Relaxed point defects in PbSnTe2 (R-3m)

Each is one defect in a periodic cell, named by the atoms that it adds and removes. Nearby atoms may have rearranged, and its site needn't be the most stable one. Unless it was free, the lattice is the bulk crystal's, which may come from another functional.

One Te vacancy (Pb12Sn12Te23, charge +2), relaxed in r2SCAN+rVV10:
47
Lattice="-9.0679 2.6177 -7.4071 -2.267 -9.1619 -7.4071 -11.3349 1.3088 7.4071" pbc="T T T"
Pb -11.317 -6.53 -14.778
Sn -11.365 -3.926 -11.124
Te -6.8 -6.536 -9.349
Te -13.602 -2.624 -9.334
Te -9.059 -2.616 -9.347
Pb -18.15 -5.222 -7.416
Pb -13.595 -5.202 -7.362
Pb -9.051 -5.224 -7.356
Pb -11.332 -1.314 -7.41
Te -15.781 -3.961 -5.617
Te -6.893 -3.977 -5.601
Te -4.545 -7.856 -5.542
Te -9.07 -7.845 -5.501
Te -20.393 -3.921 -5.515
Te -11.328 -3.93 -5.499
Te -9.074 -0.013 -5.547
Te -13.469 0.076 -5.404
Sn -15.837 -6.519 -3.694
Sn -11.345 -6.548 -3.739
Sn -6.773 -6.531 -3.708
Sn -13.58 -2.623 -3.652
Sn -9.048 -2.599 -3.712
Sn -15.867 1.336 -3.652
Sn -11.356 1.297 -3.742
Sn -6.808 1.297 -3.716
Sn -18.193 -2.637 -3.635
Sn -4.512 -2.601 -3.621
Te -13.605 -5.241 -1.918
Te -9.054 -5.225 -1.905
Te -15.871 -1.307 -1.919
Te -11.357 -1.317 -1.907
Te -6.806 -1.309 -1.922
Te -2.294 -1.321 -1.934
Te -18.144 2.617 -1.921
Te -13.618 2.609 -1.905
Pb -6.831 -3.945 -0.068
Pb -13.556 0.025 -0.092
Pb -15.866 -3.937 -0.033
Pb -11.335 -3.939 -0.016
Pb -18.149 0.008 -0.033
Pb -9.036 0.001 0.046
Pb -4.544 0.007 -0.006
Te -9.049 -2.52 1.792
Te -11.349 1.309 1.896
Te -13.636 -2.755 2.008
Te -16.002 1.356 2.014
Sn -11.3 -1.29 3.715

One Te vacancy (Pb12Sn12Te23, charge -2, atomic moments summing to 1 μB), loosely relaxed in r2SCAN+rVV10:
47
Lattice="-9.0679 2.6177 -7.4071 -2.267 -9.1619 -7.4071 -11.3349 1.3088 7.4071" pbc="T T T"
Sn -11.253 -4.104 -10.862
Te -6.787 -6.518 -9.341
Te -13.589 -2.618 -9.304
Te -9.048 -2.605 -9.339
Pb -10.002 -5.768 -8.151
Pb -13.365 -5.383 -7.532
Pb -18.094 -5.25 -7.365
Pb -11.26 -1.305 -7.425
Pb -9.078 2.614 -7.401
Te -9.049 -7.789 -5.527
Te -4.515 -7.846 -5.483
Te -20.366 -3.907 -5.47
Te -15.797 -3.925 -5.531
Te -11.284 -3.929 -5.516
Te -6.815 -3.934 -5.486
Te -9.056 0.009 -5.487
Te -13.512 0.056 -5.477
Sn -4.65 -2.684 -3.751
Sn -18.058 -2.552 -3.832
Sn -15.906 -6.496 -3.664
Sn -11.332 -6.538 -3.74
Sn -6.777 -6.546 -3.694
Sn -13.51 -2.638 -3.717
Sn -9.062 -2.601 -3.696
Sn -11.331 1.296 -3.694
Sn -15.845 1.396 -3.717
Sn -6.929 1.487 -3.429
Te -13.586 -5.222 -1.9
Te -9.043 -5.227 -1.893
Te -15.819 -1.277 -1.902
Te -11.342 -1.298 -1.888
Te -6.794 -1.289 -1.899
Te -2.221 -1.277 -1.878
Te -18.12 2.627 -1.9
Te -13.587 2.6 -1.882
Pb -9.071 0.286 -0.144
Pb -15.878 -3.876 0.012
Pb -11.318 -3.895 0.043
Pb -6.791 -3.91 -0.008
Pb -18.094 -0.035 0.009
Pb -4.504 0.07 -0.021
Pb -13.645 -0.018 0.148
Te -9.034 -2.535 1.874
Te -11.304 1.323 1.926
Te -13.616 -2.696 1.958
Te -15.93 1.322 1.952
Sn -11.314 -1.354 3.749

One Te vacancy (Pb12Sn12Te23, charge -3, atomic moments summing to 0.5 μB), relaxed in r2SCAN+rVV10:
47
Lattice="-9.0679 2.6177 -7.4071 -2.267 -9.1619 -7.4071 -11.3349 1.3088 7.4071" pbc="T T T"
Sn -11.275 -4.018 -11.013
Te -6.805 -6.492 -9.286
Te -13.575 -2.579 -9.278
Te -9.039 -2.641 -9.293
Pb -11.026 -6.368 -9.083
Pb -13.446 -5.288 -7.407
Pb -22.65 -5.223 -7.404
Pb -18.075 -5.247 -7.37
Pb -4.574 -5.212 -7.427
Pb -11.286 -1.302 -7.407
Pb -6.795 -1.344 -7.419
Pb -15.748 -1.238 -7.331
Te -9.006 -7.796 -5.468
Te -4.504 -7.839 -5.474
Te -20.352 -3.892 -5.491
Te -15.798 -3.89 -5.467
Te -11.266 -3.903 -5.477
Te -6.806 -3.931 -5.452
Te -9.04 0.026 -5.464
Te -13.484 0.073 -5.471
Sn -11.298 -6.516 -3.713
Sn -6.805 -6.534 -3.694
Sn -4.621 -2.664 -3.725
Sn -18.069 -2.58 -3.692
Sn -13.491 -2.617 -3.749
Sn -9.053 -2.625 -3.689
Sn -15.798 1.414 -3.739
Sn -15.943 -6.472 -3.642
Sn -6.866 1.409 -3.614
Sn -10.96 1.537 -3.431
Te -13.556 -5.198 -1.868
Te -9.022 -5.212 -1.878
Te -15.85 -1.293 -1.867
Te -11.286 -1.253 -1.877
Te -6.762 -1.306 -1.876
Te -2.224 -1.283 -1.865
Te -18.081 2.648 -1.865
Te -13.537 2.627 -1.875
Pb -11.306 -3.86 0.042
Pb -4.506 0.044 0.007
Pb -9.046 0.142 -0.001
Pb -13.592 0.009 0.086
Te -13.577 -2.61 1.929
Te -9.005 -2.566 1.938
Te -15.846 1.326 1.928
Te -11.307 1.325 1.958
Sn -11.322 -1.402 3.756

One Pb vacancy (Pb11Sn12Te24, charge -2), relaxed in r2SCAN+rVV10:
47
Lattice="-9.0679 2.6177 -7.4071 -2.267 -9.1619 -7.4071 -11.3349 1.3088 7.4071" pbc="T T T"
Sn -11.33 -3.955 -11.147
Te -6.802 -6.551 -9.317
Te -11.335 -6.548 -9.328
Te -13.583 -2.605 -9.314
Te -9.074 -2.62 -9.318
Pb -18.18 -5.214 -7.446
Pb -13.604 -5.215 -7.408
Pb -9.034 -5.221 -7.386
Pb -15.858 -1.304 -7.405
Pb -11.321 -1.256 -7.371
Te -9.063 -7.856 -5.506
Te -4.489 -7.86 -5.519
Te -20.438 -3.949 -5.516
Te -15.882 -3.933 -5.516
Te -11.331 -3.925 -5.506
Te -6.79 -3.923 -5.536
Te -13.6 -0.001 -5.509
Te -9.044 0.044 -5.515
Sn -6.707 -6.585 -3.781
Sn -18.251 -2.685 -3.775
Sn -9.048 -2.516 -3.778
Sn -11.326 1.313 -3.751
Sn -15.836 -6.557 -3.68
Sn -11.32 -6.541 -3.657
Sn -6.819 1.321 -3.738
Sn -13.606 -2.715 -3.637
Sn -4.409 -2.55 -3.642
Sn -15.95 1.353 -3.634
Te -13.617 -5.277 -1.905
Te -9.063 -5.234 -1.914
Te -15.873 -1.312 -1.888
Te -11.328 -1.308 -1.914
Te -6.781 -1.303 -1.908
Te -2.224 -1.287 -1.904
Te -18.173 2.627 -1.901
Te -13.596 2.624 -1.916
Pb -11.336 -3.979 -0.041
Pb -15.853 -3.938 -0.008
Pb -18.139 0.014 -0.004
Pb -13.621 -0.011 -0.027
Pb -9.053 -0.019 -0.004
Pb -4.475 -0.018 0.034
Te -13.588 -2.615 1.898
Te -9.079 -2.629 1.893
Te -15.859 1.315 1.896
Te -11.329 1.312 1.902
Sn -11.325 -1.276 3.729

One Sn vacancy (Pb12Sn11Te24, charge -2), relaxed in r2SCAN+rVV10:
47
Lattice="-9.0679 2.6177 -7.4071 -2.267 -9.1619 -7.4071 -11.3349 1.3088 7.4071" pbc="T T T"
Sn -11.341 -3.917 -11.117
Te -6.813 -6.552 -9.319
Te -11.331 -6.547 -9.31
Te -13.601 -2.629 -9.329
Te -9.071 -2.632 -9.32
Pb -13.58 -5.256 -7.373
Pb -9.079 -5.251 -7.362
Pb -18.149 -5.221 -7.443
Pb -11.341 -1.381 -7.347
Te -9.086 -7.863 -5.479
Te -4.518 -7.854 -5.508
Te -11.35 -3.95 -5.48
Te -20.4 -3.932 -5.514
Te -15.873 -3.93 -5.503
Te -6.802 -3.932 -5.496
Te -13.604 -0.007 -5.477
Te -9.058 0.007 -5.506
Sn -15.816 -6.564 -3.675
Sn -6.867 -6.535 -3.743
Sn -9.078 -2.678 -3.743
Sn -18.104 -2.604 -3.685
Sn -13.579 -2.646 -3.709
Sn -4.529 -2.622 -3.706
Sn -15.889 1.329 -3.707
Sn -11.36 1.291 -3.729
Sn -6.791 1.292 -3.708
Te -9.09 -5.255 -1.928
Te -13.578 -5.236 -1.939
Te -15.864 -1.311 -1.943
Te -11.33 -1.308 -1.916
Te -6.807 -1.312 -1.919
Te -2.264 -1.311 -1.924
Te -18.117 2.631 -1.941
Te -13.595 2.614 -1.916
Pb -13.584 -7.844 -0.05
Pb -15.803 -3.959 -0.069
Pb -6.884 -3.979 -0.071
Pb -18.132 0.061 -0.071
Pb -11.334 -3.962 -0.047
Pb -9.073 0.025 0.035
Pb -13.514 0.044 0.062
Pb -4.591 0.026 0.061
Te -13.592 -2.626 1.906
Te -9.07 -2.625 1.903
Te -15.864 1.313 1.908
Te -11.31 1.32 1.917
Sn -11.308 -1.253 3.739

One interstitial Te atom (Pb12Sn12Te25, charge -2), loosely relaxed in r2SCAN+rVV10:
49
Lattice="-9.0679 2.6177 -7.4071 -2.267 -9.1619 -7.4071 -11.3349 1.3088 7.4071" pbc="T T T"
Sn -11.312 -3.955 -11.13
Te -11.47 -6.61 -9.353
Te -13.581 -2.631 -9.363
Te -6.956 -6.52 -9.338
Te -9.132 -2.754 -9.346
Pb -4.664 -5.368 -7.537
Pb -13.619 -5.241 -7.465
Pb -7 -1.388 -7.501
Pb -9.244 -5.33 -7.381
Pb -18.114 -5.201 -7.402
Pb -11.327 -1.327 -7.419
Te -20.498 -3.991 -5.583
Te -9.11 -7.9 -5.474
Te -4.552 -7.874 -5.507
Te -7.219 -4.145 -5.514
Te -15.812 -3.89 -5.536
Te -11.399 -3.95 -5.469
Te -13.608 -0.004 -5.545
Te -9.098 -0.005 -5.491
Sn -18.229 -2.666 -3.893
Sn -6.848 -6.569 -3.71
Sn -9.127 -2.656 -3.715
Sn -13.661 -2.574 -3.742
Sn -15.859 1.238 -3.735
Sn -11.354 1.297 -3.724
Sn -6.821 1.347 -3.702
Sn -11.293 -6.533 -3.631
Sn -15.84 -6.382 -3.61
Sn -4.361 -2.471 -3.621
Te -16.116 -1.461 -2.336
Te -8.997 -5.204 -1.88
Te -11.372 -1.317 -1.892
Te -6.821 -1.286 -1.945
Te -2.185 -1.266 -1.854
Te -13.624 2.592 -1.888
Te -13.483 -5.119 -1.807
Te -17.98 2.638 -1.807
Pb -6.756 -3.903 -0.063
Pb -9.088 0.003 -0.054
Pb -13.579 -7.846 -0.029
Pb -11.275 -3.934 0.015
Pb -4.545 0.016 -0.016
Pb -13.307 0.145 0.12
Te -15.787 -1.269 0.868
Te -8.994 -2.574 1.872
Te -11.224 1.379 2.087
Te -13.157 -2.713 2.165
Te -15.744 1.728 2.207
Sn -11.181 -1.361 3.787

One interstitial Te atom (Pb12Sn12Te25, charge -1, atomic moments summing to 0.6 μB), loosely relaxed in r2SCAN+rVV10:
49
Lattice="-9.0679 2.6177 -7.4071 -2.267 -9.1619 -7.4071 -11.3349 1.3088 7.4071" pbc="T T T"
Sn -11.357 -3.95 -11.08
Te -6.959 -6.544 -9.386
Te -11.413 -6.57 -9.314
Te -9.085 -2.678 -9.299
Te -13.585 -2.592 -9.34
Pb -4.706 -5.582 -7.52
Pb -9.166 -5.268 -7.36
Pb -18.138 -5.205 -7.374
Pb -13.599 -5.198 -7.432
Pb -6.973 -1.368 -7.415
Pb -11.355 -1.311 -7.402
Te -20.57 -4.007 -5.597
Te -9.079 -7.837 -5.466
Te -15.838 -3.903 -5.52
Te -11.351 -3.936 -5.464
Te -13.602 0.01 -5.502
Te -9.117 -0.014 -5.468
Te -4.55 -7.913 -5.424
Te -7.071 -4.058 -5.441
Sn -18.366 -2.71 -3.91
Sn -4.432 -2.557 -3.826
Sn -6.839 -6.532 -3.657
Sn -15.883 -6.439 -3.661
Sn -9.097 -2.666 -3.678
Sn -13.642 -2.603 -3.719
Sn -15.881 1.29 -3.733
Sn -11.362 1.288 -3.665
Sn -6.848 1.297 -3.712
Sn -11.247 -6.506 -3.604
Te -16.179 -1.452 -2.479
Te -11.357 -1.315 -1.87
Te -6.78 -1.296 -1.937
Te -2.303 -1.31 -1.919
Te -13.622 2.629 -1.884
Te -13.539 -5.154 -1.814
Te -9.007 -5.184 -1.827
Te -18.011 2.63 -1.783
Pb -11.34 -3.924 0.024
Pb -6.774 -3.893 -0.012
Pb -9.032 0.006 -0.023
Pb -4.569 -0.017 -0.008
Pb -0.052 -0.049 -0.045
Pb -13.15 0.269 0.114
Te -15.554 -1.386 0.4
Te -9.037 -2.56 1.876
Te -11.13 1.435 2.129
Te -15.775 1.603 2.111
Te -13.21 -2.627 2.21
Sn -11.191 -1.296 3.82

One interstitial Pb atom (Pb13Sn12Te24, charge +2), loosely relaxed in r2SCAN+rVV10:
49
Lattice="-9.0679 2.6177 -7.4071 -2.267 -9.1619 -7.4071 -11.3349 1.3088 7.4071" pbc="T T T"
Sn -11.35 -3.954 -11.187
Te -13.595 -2.577 -9.381
Te -11.354 -6.557 -9.332
Te -6.872 -6.558 -9.337
Te -9.106 -2.672 -9.332
Pb -13.564 -5.207 -7.463
Pb -9.233 -5.326 -7.433
Pb -4.589 -5.273 -7.421
Pb -18.065 -5.188 -7.382
Pb -11.349 -1.363 -7.377
Pb -6.847 -1.33 -7.412
Pb -22.617 -5.199 -7.34
Te -4.544 -7.855 -5.487
Te -11.337 -3.957 -5.451
Te -6.847 -3.951 -5.513
Te -20.328 -3.887 -5.468
Te -15.862 -3.88 -5.5
Te -13.608 -0.001 -5.475
Te -9.078 -0.008 -5.487
Te -9.107 -7.834 -5.444
Sn -4.857 -2.785 -3.753
Sn -11.351 1.296 -3.796
Sn -6.831 1.301 -3.779
Sn -6.82 -6.572 -3.711
Sn -11.314 -6.526 -3.689
Sn -18.204 -2.661 -3.731
Sn -13.564 -2.569 -3.693
Sn -9.109 -2.618 -3.716
Sn -15.8 1.315 -3.693
Sn -15.864 -6.102 -3.528
Te -6.773 -1.322 -1.969
Te -13.624 -5.223 -1.921
Te -8.985 -5.194 -1.913
Te -15.893 -1.32 -1.933
Te -11.325 -1.311 -1.919
Te -18.133 2.605 -1.917
Te -13.601 2.628 -1.921
Te -2.243 -1.274 -1.392
Pb -13.688 -0.052 -0.3
Pb -6.757 -3.91 -0.11
Pb -11.263 -3.899 0.022
Pb -9.04 0.029 -0.041
Pb -4.608 0.016 0.038
Te -13.669 -2.85 1.735
Te -16.081 1.36 1.755
Te -11.07 1.478 1.773
Te -9.03 -2.632 1.905
Pb -13.446 0.035 3.047
Sn -10.902 -1.534 3.89

One interstitial Sn atom (Pb12Sn13Te24, charge +4), loosely relaxed in r2SCAN+rVV10:
49
Lattice="-9.0679 2.6177 -7.4071 -2.267 -9.1619 -7.4071 -11.3349 1.3088 7.4071" pbc="T T T"
Sn -11.394 -4.003 -11.195
Te -11.307 -6.537 -9.356
Te -13.565 -2.553 -9.388
Te -6.843 -6.506 -9.292
Te -9.036 -2.672 -9.257
Pb -13.654 -5.129 -7.569
Pb -18.035 -5.2 -7.385
Pb -4.61 -5.213 -7.4
Pb -11.352 -1.404 -7.382
Pb -6.783 -1.358 -7.359
Pb -9.227 -5.342 -7.345
Te -4.553 -7.85 -5.493
Te -6.873 -3.962 -5.496
Te -20.389 -3.927 -5.527
Te -15.851 -3.866 -5.521
Te -13.603 0.003 -5.478
Te -9.073 -0.005 -5.497
Te -9.15 -7.858 -5.392
Te -11.366 -3.957 -5.425
Sn -6.861 -6.612 -3.759
Sn -18.234 -2.695 -3.786
Sn -4.836 -2.739 -3.768
Sn -9.158 -2.618 -3.757
Sn -11.343 1.305 -3.787
Sn -6.87 1.291 -3.763
Sn -13.602 -2.567 -3.699
Sn -15.806 1.27 -3.703
Sn -11.347 -6.506 -3.599
Sn -15.894 -6.101 -3.536
Te -13.638 -5.196 -1.852
Te -9.042 -5.223 -1.882
Te -15.938 -1.352 -1.947
Te -11.314 -1.311 -1.946
Te -6.783 -1.299 -1.946
Te -18.132 2.585 -1.864
Te -13.587 2.646 -1.943
Te -2.449 -1.346 -1.627
Pb -13.697 -0.044 -0.339
Pb -6.707 -3.896 -0.11
Pb -9.08 -0.045 -0.12
Pb -11.288 -3.889 -0.012
Pb -0.025 -0.002 -0.02
Pb -4.703 0.062 0.031
Te -11.15 1.52 1.65
Te -13.651 -2.593 1.915
Te -8.999 -2.627 1.894
Te -15.743 1.26 1.963
Sn -13.074 0.057 3.052
Sn -10.809 -1.628 3.938

One interstitial Sn atom (Pb12Sn13Te24, charge +2), relaxed in r2SCAN+rVV10:
49
Lattice="-9.0679 2.6177 -7.4071 -2.267 -9.1619 -7.4071 -11.3349 1.3088 7.4071" pbc="T T T"
Sn -11.349 -3.948 -11.188
Te -13.598 -2.572 -9.386
Te -11.347 -6.553 -9.338
Te -6.863 -6.569 -9.343
Te -9.113 -2.659 -9.342
Pb -13.559 -5.205 -7.465
Pb -9.219 -5.32 -7.435
Pb -4.584 -5.276 -7.425
Pb -18.073 -5.194 -7.385
Pb -11.354 -1.367 -7.376
Pb -6.847 -1.324 -7.417
Pb -22.6 -5.192 -7.328
Te -4.545 -7.856 -5.486
Te -9.11 -7.832 -5.451
Te -11.334 -3.96 -5.459
Te -20.32 -3.88 -5.459
Te -15.864 -3.899 -5.514
Te -6.825 -3.937 -5.511
Te -13.617 -0.005 -5.483
Te -9.079 -0.007 -5.486
Sn -4.8 -2.753 -3.767
Sn -11.358 1.292 -3.795
Sn -6.827 1.301 -3.778
Sn -6.818 -6.567 -3.711
Sn -11.327 -6.533 -3.699
Sn -18.184 -2.652 -3.717
Sn -13.565 -2.567 -3.681
Sn -9.102 -2.616 -3.711
Sn -15.798 1.313 -3.683
Sn -15.868 -6.146 -3.554
Te -6.77 -1.325 -1.971
Te -13.635 -5.242 -1.935
Te -9.007 -5.204 -1.922
Te -15.877 -1.313 -1.924
Te -11.327 -1.313 -1.921
Te -18.15 2.604 -1.932
Te -13.605 2.63 -1.925
Te -2.222 -1.267 -1.388
Pb -13.679 -0.041 -0.235
Pb -6.768 -3.919 -0.118
Pb -11.275 -3.901 0.02
Pb -9.039 0.029 -0.043
Pb -4.611 0.015 0.04
Te -13.677 -2.815 1.733
Te -16.061 1.339 1.752
Te -11.119 1.452 1.776
Te -9.046 -2.63 1.895
Sn -13.435 0.038 3.12
Sn -10.941 -1.518 3.867

One interstitial Sn atom (Pb12Sn13Te24, charge +3, atomic moments summing to 0.6 μB), relaxed in r2SCAN+rVV10:
49
Lattice="-9.0679 2.6177 -7.4071 -2.267 -9.1619 -7.4071 -11.3349 1.3088 7.4071" pbc="T T T"
Pb -11.332 -6.531 -14.798
Sn -11.371 -3.982 -11.182
Te -13.576 -2.551 -9.386
Te -11.329 -6.549 -9.336
Te -6.868 -6.536 -9.314
Te -9.066 -2.674 -9.286
Pb -13.619 -5.157 -7.541
Pb -9.218 -5.334 -7.367
Pb -18.054 -5.194 -7.384
Pb -4.608 -5.244 -7.412
Pb -11.352 -1.375 -7.391
Pb -6.792 -1.325 -7.355
Te -4.551 -7.855 -5.49
Te -20.366 -3.91 -5.495
Te -15.863 -3.879 -5.518
Te -6.853 -3.942 -5.496
Te -13.606 0 -5.478
Te -9.081 0 -5.498
Te -9.13 -7.846 -5.407
Te -11.359 -3.944 -5.436
Sn -18.213 -2.687 -3.76
Sn -4.804 -2.721 -3.767
Sn -11.349 1.303 -3.785
Sn -6.848 1.292 -3.77
Sn -6.84 -6.581 -3.738
Sn -13.596 -2.574 -3.69
Sn -9.138 -2.615 -3.741
Sn -15.805 1.276 -3.705
Sn -11.332 -6.501 -3.635
Sn -15.914 -6.155 -3.563
Te -6.778 -1.306 -1.952
Te -13.652 -5.22 -1.896
Te -9.009 -5.199 -1.894
Te -15.912 -1.329 -1.92
Te -11.335 -1.307 -1.923
Te -18.14 2.597 -1.897
Te -13.606 2.639 -1.931
Te -2.354 -1.291 -1.546
Pb -13.697 -0.029 -0.292
Pb -6.727 -3.908 -0.118
Pb -9.063 -0.018 -0.091
Pb -11.297 -3.904 -0.015
Pb -4.674 0.034 0.035
Te -11.082 1.522 1.724
Te -13.67 -2.74 1.827
Te -9.025 -2.638 1.894
Te -15.912 1.321 1.877
Sn -13.15 0.004 3.025
Sn -10.843 -1.614 3.922

One interstitial Sn atom (Pb12Sn13Te24, charge +1, atomic moments summing to 0.5 μB), relaxed in r2SCAN+rVV10:
49
Lattice="-9.0679 2.6177 -7.4071 -2.267 -9.1619 -7.4071 -11.3349 1.3088 7.4071" pbc="T T T"
Sn -11.348 -3.944 -11.18
Te -11.349 -6.553 -9.353
Te -6.873 -6.583 -9.371
Te -9.125 -2.659 -9.361
Te -13.584 -2.563 -9.379
Pb -13.555 -5.225 -7.469
Pb -9.127 -5.271 -7.395
Pb -4.602 -5.298 -7.439
Pb -18.09 -5.195 -7.386
Pb -11.357 -1.344 -7.379
Pb -6.872 -1.326 -7.423
Pb -22.569 -5.176 -7.291
Te -6.88 -3.968 -5.553
Te -4.543 -7.858 -5.483
Te -9.097 -7.833 -5.46
Te -20.311 -3.872 -5.45
Te -15.862 -3.908 -5.515
Te -11.324 -3.949 -5.468
Te -13.62 -0.007 -5.489
Te -9.082 -0.004 -5.484
Sn -4.814 -2.749 -3.756
Sn -6.824 1.305 -3.772
Sn -6.82 -6.558 -3.718
Sn -11.313 -6.526 -3.733
Sn -18.161 -2.639 -3.699
Sn -13.58 -2.583 -3.696
Sn -9.097 -2.623 -3.716
Sn -15.813 1.31 -3.693
Sn -11.315 1.321 -3.726
Sn -15.848 -6.197 -3.565
Te -6.757 -1.312 -1.957
Te -13.619 -5.237 -1.937
Te -9.006 -5.206 -1.924
Te -15.896 -1.323 -1.926
Te -11.329 -1.314 -1.913
Te -18.136 2.615 -1.934
Te -13.604 2.635 -1.913
Te -2.161 -1.226 -1.384
Pb -13.667 -0.037 -0.216
Pb -6.747 -3.905 -0.083
Pb -11.28 -3.911 0.013
Pb -9.051 0.043 -0.047
Pb -4.596 0.001 0.035
Te -13.703 -2.832 1.699
Te -16.086 1.325 1.732
Te -11.129 1.442 1.802
Te -9.047 -2.622 1.891
Sn -13.557 -0.044 3.126
Sn -10.971 -1.482 3.852

Te in place of one Pb atom (Pb11Sn12Te25, charge +2), relaxed in r2SCAN+rVV10:
48
Lattice="-9.0679 2.6177 -7.4071 -2.267 -9.1619 -7.4071 -11.3349 1.3088 7.4071" pbc="T T T"
Sn -11.324 -3.917 -11.104
Te -11.314 -6.533 -9.305
Te -6.801 -6.533 -9.323
Te -13.603 -2.636 -9.323
Te -9.06 -2.62 -9.319
Pb -9.092 -5.246 -7.454
Pb -4.523 -5.252 -7.405
Pb -18.115 -5.246 -7.4
Pb -13.601 -5.248 -7.414
Pb -11.335 -1.327 -7.411
Te -20.532 -4.004 -5.618
Te -4.516 -7.886 -5.517
Te -9.058 -7.849 -5.481
Te -15.855 -3.933 -5.492
Te -11.323 -3.917 -5.478
Te -13.607 0.006 -5.478
Te -9.087 -0.003 -5.494
Te -6.735 -3.887 -5.448
Sn -15.889 -6.544 -3.72
Sn -11.348 -6.548 -3.732
Sn -6.795 -6.541 -3.678
Sn -18.087 -2.591 -3.679
Sn -13.606 -2.619 -3.731
Sn -9.067 -2.62 -3.682
Sn -4.589 -2.649 -3.733
Sn -15.88 1.304 -3.732
Sn -11.328 1.307 -3.683
Sn -6.784 1.31 -3.693
Te -15.932 -1.351 -1.961
Te -13.583 -5.234 -1.915
Te -9.061 -5.244 -1.931
Te -11.345 -1.323 -1.931
Te -6.813 -1.305 -1.919
Te -18.152 2.648 -1.893
Te -13.612 2.612 -1.925
Te -2.135 -1.232 -1.787
Pb -11.338 -3.913 0.004
Pb -6.804 -3.928 -0.006
Pb -18.149 0.016 -0.007
Pb -13.584 0.005 0.039
Pb -9.071 0.009 0
Pb -4.561 0.01 -0.009
Te -0.004 -0.001 -0.003
Te -13.61 -2.616 1.911
Te -9.067 -2.603 1.915
Te -15.867 1.293 1.913
Te -11.354 1.297 1.897
Sn -11.343 -1.321 3.692

Pb in place of one Te atom (Pb13Sn12Te23, charge -2), relaxed in r2SCAN+rVV10:
48
Lattice="-9.0679 2.6177 -7.4071 -2.267 -9.1619 -7.4071 -11.3349 1.3088 7.4071" pbc="T T T"
Sn -11.305 -4.009 -11.024
Pb -11.33 -6.54 -9.337
Te -6.781 -6.522 -9.324
Te -13.608 -2.612 -9.327
Te -9.046 -2.611 -9.323
Pb -13.515 -5.298 -7.489
Pb -9.207 -5.306 -7.528
Pb -18.116 -5.242 -7.396
Pb -4.532 -5.228 -7.395
Pb -15.832 -1.286 -7.392
Pb -11.324 -1.291 -7.407
Pb -6.796 -1.31 -7.395
Te -13.634 -0.012 -5.55
Te -9.056 -7.863 -5.496
Te -4.541 -7.837 -5.519
Te -20.391 -3.917 -5.514
Te -15.861 -3.939 -5.524
Te -11.339 -3.912 -5.495
Te -6.787 -3.919 -5.469
Te -9.059 -0.014 -5.522
Sn -18.106 -2.598 -3.772
Sn -15.894 -6.541 -3.726
Sn -11.338 -6.545 -3.702
Sn -6.808 -6.546 -3.704
Sn -13.598 -2.597 -3.729
Sn -9.079 -2.619 -3.706
Sn -4.589 -2.648 -3.731
Sn -15.852 1.312 -3.726
Sn -11.188 1.396 -3.576
Sn -6.866 1.382 -3.613
Te -9.092 -5.25 -1.925
Te -13.606 -5.233 -1.925
Te -15.865 -1.307 -1.924
Te -11.36 -1.308 -1.927
Te -6.795 -1.317 -1.922
Te -2.246 -1.296 -1.909
Te -18.136 2.613 -1.92
Te -13.619 2.591 -1.923
Pb -9.082 0.099 -0.075
Pb -13.602 -7.85 -0.007
Pb -11.33 -3.902 0.011
Pb -13.634 -0.02 0.041
Pb -4.518 0.011 -0.005
Te -13.594 -2.632 1.912
Te -9.076 -2.599 1.879
Te -15.875 1.312 1.906
Te -11.337 1.304 1.906
Sn -11.345 -1.325 3.681
